Relaxed structures from a DFT study of gaseous Mn(OH)(CO)3; name: tricarbonyl(hydroxo)manganese

They can include metastable forms and fragments. An ion may have rearranged or come apart. Learned potentials proposed many of the starting structures.

The neutral form of Mn(OH)(CO)3 (3 C, 1 H, 1 Mn and 4 O atoms, singlet), relaxed in ωB97X-D3(BJ):
9
pbc="F F F"
Mn -0.236 0.251 0.276
O -0.823 0.848 1.798
H -0.93 0.931 2.744
C 0.835 1.077 -0.92
O 1.526 1.625 -1.643
C 0.891 -1.142 0.338
O 1.606 -2.027 0.404
C -1.136 -0.529 -1.083
O -1.734 -1.033 -1.913

The cation of Mn(OH)(CO)3 (3 C, 1 H, 1 Mn and 4 O atoms, charge +1, sextet), relaxed in ωB97X-D3(BJ):
9
pbc="F F F"
Mn -0.156 0.071 0.171
O -0.318 0.933 1.735
H -0.877 1.241 2.446
C 0.916 1.574 -1.23
O 1.426 2.383 -1.803
C 1.401 -1.61 0.526
O 2.15 -2.384 0.814
C -1.841 -0.88 -1.053
O -2.701 -1.328 -1.605

The anion of Mn(OH)(CO)3 (3 C, 1 H, 1 Mn and 4 O atoms, charge -1, doublet), relaxed in ωB97X-D3(BJ):
9
pbc="F F F"
Mn -0.219 0.309 0.261
O -1.155 0.84 1.782
H -0.678 0.715 2.604
C 0.885 0.991 -0.945
O 1.614 1.464 -1.72
C 0.925 -1.043 0.474
O 1.627 -1.969 0.536
C -1.221 -0.384 -1.063
O -1.777 -0.923 -1.929

The neutral form of Mn(OH)(CO)2 (2 C, 1 H, 1 Mn and 3 O atoms, quintet), relaxed in ωB97X-D3(BJ):
7
pbc="F F F"
Mn 0.162 -0.141 0.355
O 0.626 -0.801 2.012
H 0.013 -1.054 2.701
C -1.556 0.284 -0.611
O -2.528 0.523 -1.152
C 1.326 0.433 -1.209
O 1.957 0.756 -2.096

The cation of Mn(OH)(CO)2 (2 C, 1 H, 1 Mn and 3 O atoms, charge +1, sextet), relaxed in ωB97X-D3(BJ):
7
pbc="F F F"
Mn -0.144 -0.313 0.108
O -1.218 -1.475 -0.685
H -1.691 -2.306 -0.639
C 1.008 0.175 1.97
O 1.57 0.396 2.905
C 0.189 1.381 -1.425
O 0.285 2.142 -2.233

The anion of Mn(OH)(CO)2 (2 C, 1 H, 1 Mn and 3 O atoms, charge -1, quartet), relaxed in ωB97X-D3(BJ):
7
pbc="F F F"
Mn 0.237 -0.183 0.489
O 0.657 -0.86 2.228
H -0.095 -1.054 2.79
C -1.214 0.283 -0.666
O -1.981 0.611 -1.489
C 1.041 0.41 -1.146
O 1.354 0.794 -2.206
